Relaxed point defects in La13Cs11N2S20Se3 (P1)

Each is one defect in a periodic cell, named by the atoms that it adds and removes. Nearby atoms may have rearranged, and its site needn't be the most stable one. Unless it was free, the lattice is the bulk crystal's, which may come from another functional.

One La vacancy (Cs22La25N4S40Se6, net moment 1 μB), relaxed in r2SCAN:
97
Lattice="15.0221 -0.0209 -0.0421 20.0059 12.9814 -7.9353 10.0022 13.0544 7.9492" pbc="T T T"
S 26.31 10.863 -5.435
S 22.621 13 -5.388
S 30.028 13.002 -5.395
S 26.298 15.123 -5.397
N 33.123 15.327 -5.368
S 18.675 10.839 -5.334
N 34.18 14.833 -5.338
La 25.025 8.623 -4.012
La 21.265 10.816 -4.019
La 25.042 17.353 -3.955
La 13.772 6.447 -3.937
La 17.524 8.576 -3.899
La 28.778 10.771 -3.934
La 17.525 12.97 -3.881
La 25.049 12.958 -3.89
La 21.459 15.108 -3.897
La 28.756 15.179 -3.915
La 28.722 19.554 -3.934
La 32.4 17.474 -3.812
S 20.088 4.296 -2.551
S 35.008 17.242 -2.6
S 35.025 21.676 -2.572
S 12.461 4.309 -2.459
S 16.262 6.42 -2.465
S 23.775 6.464 -2.511
S 12.482 8.637 -2.452
S 20.062 8.629 -2.498
S 23.752 10.792 -2.491
S 20.057 13.018 -2.474
S 27.506 17.373 -2.457
S 38.766 19.486 -2.5
S 27.495 21.703 -2.457
S 23.842 15.176 -2.395
S 31.256 19.605 -2.437
Se 16.222 10.942 -2.121
Se 27.684 12.988 -2.097
Se 31.229 15.077 -2.118
Cs 7.485 4.274 -0.055
Cs 18.776 6.405 -0.074
Cs 3.8 2.055 -0.042
Cs 11.153 2.169 -0.033
Cs 14.957 4.104 0.03
Cs 11.226 6.469 -0.003
Cs 14.992 8.444 -0.001
Cs 22.518 8.634 -0.034
Cs 18.949 10.744 -0.003
Cs 26.132 10.706 -0.008
Cs 22.536 12.997 0.013
Cs 18.947 15.241 0.018
Cs 22.507 17.374 0.031
Cs 26.242 19.583 0.039
Cs 33.787 19.573 -0.031
Cs 37.519 21.716 -0.013
Cs 29.993 21.937 0.019
Cs 41.306 23.848 0.049
Cs 33.754 23.999 -0.041
Cs 26.422 15.329 0.171
Cs 29.824 17.342 0.161
La 14.995 13.066 0.413
N 29.184 14.52 1.835
S 13.885 10.934 2.131
S 17.377 12.963 2.133
S 32.519 17.405 2.337
S 17.546 4.29 2.438
S 17.532 8.625 2.427
S 24.993 13.066 2.385
S 32.542 21.735 2.428
S 10.011 4.345 2.548
S 13.71 6.415 2.493
S 6.252 6.522 2.472
S 9.99 8.67 2.486
S 21.28 10.854 2.467
S 21.257 15.203 2.47
S 24.984 17.395 2.465
S 21.255 19.548 2.478
S 28.765 19.618 2.461
S 25.014 21.738 2.562
N 28.651 15.455 2.68
La 27.687 13.252 3.578
La 16.003 15.212 3.631
La 16.282 6.482 3.917
La 12.526 8.74 3.874
La 20.022 8.696 3.939
La 16.271 10.838 3.883
La 23.8 10.898 3.937
La 19.943 13.058 3.891
La 27.631 17.221 3.886
La 31.279 19.523 3.917
La 23.77 15.217 3.958
La 19.959 17.351 3.959
S 15.056 13.03 5.299
S 18.646 15.172 5.332
S 18.726 10.873 5.394
Se 11.394 10.961 5.377
Se 22.429 13.034 5.534
Se 26.289 15.127 5.52
Cs 17.501 13.068 7.872
